Relaxed structures from a DFT study of the aqueous equilibrium [Zn(C2HO4)(H2O)4]⁺ ⇌ [Zn(C2O4)(H2O)4] + H⁺; ligand, in any protonation state: oxalate

They can include metastable forms and fragments. Learned potentials proposed many of the starting structures.

A dissolved species (2 C, 11 H, 9 O and 1 Zn atoms, charge +1, singlet), relaxed in B3LYP-D4 in a continuum of water:
23
pbc="F F F"
Zn 0.654 0.462 -0.002
O -1.103 -0.605 0.329
C -1.435 -1.729 -0.151
O -0.79 -2.464 -0.913
C -2.845 -2.211 0.306
O -3.345 -3.249 -0.065
O -3.454 -1.382 1.141
O 1.604 -0.424 1.697
O 1.482 -1.085 -1.189
O -0.128 1.948 1.313
O 2.337 1.744 -0.306
O -0.171 1.406 -1.75
H -0.415 2.336 -1.619
H 3.132 1.47 0.179
H 1.678 -0.814 -2.1
H -1.099 1.971 1.355
H 2.442 -0.875 1.502
H 2.617 1.826 -1.233
H 0.732 -1.735 -1.248
H 0.144 2.857 1.107
H -0.981 0.972 -2.064
H -2.86 -0.614 1.293
H 1.804 0.194 2.418

A dissolved species (2 C, 9 H, 8 O and 1 Zn atoms, charge +1, singlet), relaxed in B3LYP-D4 in a continuum of water:
20
pbc="F F F"
Zn 0.403 0.119 0.283
O -0.899 -1.493 0.201
C -1.722 -1.51 -0.758
O -2.6 -2.341 -1.014
C -1.589 -0.305 -1.737
O -0.742 0.559 -1.566
O -2.428 -0.276 -2.739
O 1.505 1.872 -0.078
O 1.85 -0.946 -0.858
O 1.391 -0.436 2.059
O -1.027 1.235 1.408
H 1.259 0.16 2.816
H -1.56 0.699 2.018
H 1.023 2.551 -0.581
H 2.766 -0.647 -0.738
H 2.352 -0.554 1.984
H -0.661 1.954 1.948
H 1.867 -1.902 -0.688
H 1.828 2.323 0.719
H -3.016 -1.062 -2.679

A dissolved species (2 C, 7 H, 7 O and 1 Zn atoms, charge +1, singlet), relaxed in B3LYP-D4 in a continuum of water:
17
pbc="F F F"
Zn -0.305 0.01 0.562
O -0.673 1.16 -1.044
C -0.005 0.919 -2.098
O -0.055 1.49 -3.187
C 0.999 -0.261 -1.951
O 1.709 -0.565 -3.001
O 1.102 -0.863 -0.889
O 1.269 0.43 1.784
O -1.129 -1.834 0.811
O -1.758 0.949 1.702
H 1.469 0.038 -3.738
H 1.07 0.531 2.73
H 2.026 -0.177 1.728
H -0.52 -2.59 0.75
H -1.654 -1.973 1.617
H -1.838 1.907 1.559
H -1.709 0.829 2.666

A dissolved species (2 C, 11 H, 9 O and 1 Zn atoms, charge +1, singlet), relaxed in B3LYP-D4 in a continuum of water:
23
pbc="F F F"
Zn 0.577 0.599 0.137
O -1.145 -0.511 0.523
C -1.507 -1.584 -0.021
O -0.921 -2.246 -0.904
C -2.866 -2.169 0.47
O -3.555 -1.648 1.318
O -3.205 -3.3 -0.13
O 1.625 -0.403 1.711
O 1.32 -0.835 -1.229
O -0.15 1.995 1.568
O 2.277 1.877 -0.131
O -0.411 1.679 -1.437
H -0.325 2.646 -1.385
H 2.397 2.186 -1.044
H 1.469 -0.493 -2.125
H -1.118 2.036 1.631
H 2.46 -0.818 1.439
H 3.124 1.472 0.116
H 0.567 -1.481 -1.297
H 0.141 2.911 1.431
H -0.112 1.445 -2.331
H -2.498 -3.527 -0.774
H 1.854 0.167 2.464

A dissolved species with 12 outer waters (2 C, 33 H, 20 O and 1 Zn atoms, charge +1, singlet), relaxed in B3LYP-D4 in a continuum of water:
56
pbc="F F F"
Zn -0.146 -0.37 -0.421
O -1.289 -2.137 -0.605
C -1.852 -2.394 -1.71
O -2.567 -3.368 -1.971
C -1.57 -1.318 -2.816
O -0.861 -0.351 -2.529
O -2.077 -1.443 -3.998
O 0.945 1.428 -0.535
O 1.531 -1.485 -1.235
O 0.511 -0.843 1.498
O -1.906 0.679 0.059
H 0.054 -0.333 2.21
H -2.396 0.354 0.852
H 0.603 2.108 -1.172
H 2.36 -0.954 -1.178
H 1.48 -0.665 1.626
H -1.812 1.66 0.162
H 1.704 -2.294 -0.729
H 0.865 1.857 0.364
H -2.677 -2.262 -4.175
O -2.475 -2.921 1.744
H -2.003 -2.746 0.895
H -1.793 -3.257 2.347
O -3.554 -3.471 -4.492
H -4.484 -3.226 -4.617
H -3.477 -3.758 -3.557
O 0.624 2.575 1.879
H 1.517 2.557 2.303
H 0.081 1.959 2.419
O 3.076 2.174 3.041
H 3.195 1.278 2.636
H 3.816 2.704 2.71
O -0.833 0.689 3.324
H -0.711 0.545 4.274
H -1.743 0.371 3.105
O -0.702 1.828 -4.28
H -1.576 1.967 -4.675
H -0.787 1.002 -3.754
O 3.442 0.41 -0.831
H 4.102 0.826 -1.404
H 2.649 0.999 -0.82
O -1.56 3.396 0.241
H -1.132 3.501 -0.636
H -0.807 3.37 0.864
O 3.142 -0.272 1.818
H 3.443 -0.079 0.902
H 3.702 -1.012 2.151
O 4.69 -2.35 2.749
H 4.171 -3.157 2.894
H 5.099 -2.167 3.609
O -0.088 3.353 -2.141
H 0.509 4.073 -2.394
H -0.344 2.895 -2.985
O -3.101 -0.355 2.294
H -4.037 -0.24 2.517
H -2.951 -1.33 2.168

A dissolved species with 12 outer waters (2 C, 35 H, 21 O and 1 Zn atoms, charge +1, singlet), relaxed in B3LYP-D4 in a continuum of water:
59
pbc="F F F"
Zn 0.552 -0.528 -0.512
O -1.311 -1.377 -1.001
C -1.588 -2.586 -1.252
O -0.815 -3.492 -1.593
C -3.1 -2.939 -1.107
O -3.546 -4.015 -1.448
O -3.873 -2 -0.59
O 0.581 -1.769 1.224
O 1.559 -2.095 -1.549
O -0.516 1.021 0.542
O 2.398 0.394 0.003
O 0.467 0.748 -2.279
H 0.515 1.683 -1.971
H 2.667 0.111 0.913
H 1.89 -1.752 -2.414
H -1.491 0.834 0.529
H 1.379 -1.564 1.753
H 3.154 0.184 -0.606
H 0.838 -2.74 -1.737
H -0.385 1.877 0.07
H -0.447 0.672 -2.652
H -3.402 -1.157 -0.312
H -0.168 -1.627 1.86
O -3.162 0.362 0.499
H -3.472 0.139 1.414
H -3.764 1.048 0.175
O 0.381 1.079 3.136
H 0.29 1.944 3.563
H 0.06 1.192 2.207
O 4.958 2.798 -1.731
H 5.795 3.059 -1.318
H 4.26 3.029 -1.072
O -3.872 -0.625 2.905
H -4.479 -1.357 2.624
H -4.333 -0.141 3.607
O -2.173 0.431 -2.935
H -2.688 1.201 -2.651
H -2.174 -0.175 -2.166
O 2.612 -0.385 2.574
H 3.36 -0.391 3.189
H 1.928 0.22 2.952
O 0.292 3.16 -0.974
H -0.101 3.992 -1.279
H 1.187 3.376 -0.615
O 4.42 0.134 -1.775
H 4.738 1.075 -1.79
H 5.194 -0.411 -1.566
O 2.821 3.113 0.006
H 2.664 2.141 0.11
H 2.996 3.447 0.899
O -5.327 -2.656 1.827
H -6.287 -2.53 1.769
H -5 -2.526 0.915
O 2.502 -0.594 -3.658
H 1.794 0.013 -3.349
H 3.277 -0.335 -3.111
O -1.175 -1.258 3.228
H -0.746 -0.393 3.397
H -2.132 -1.055 3.125
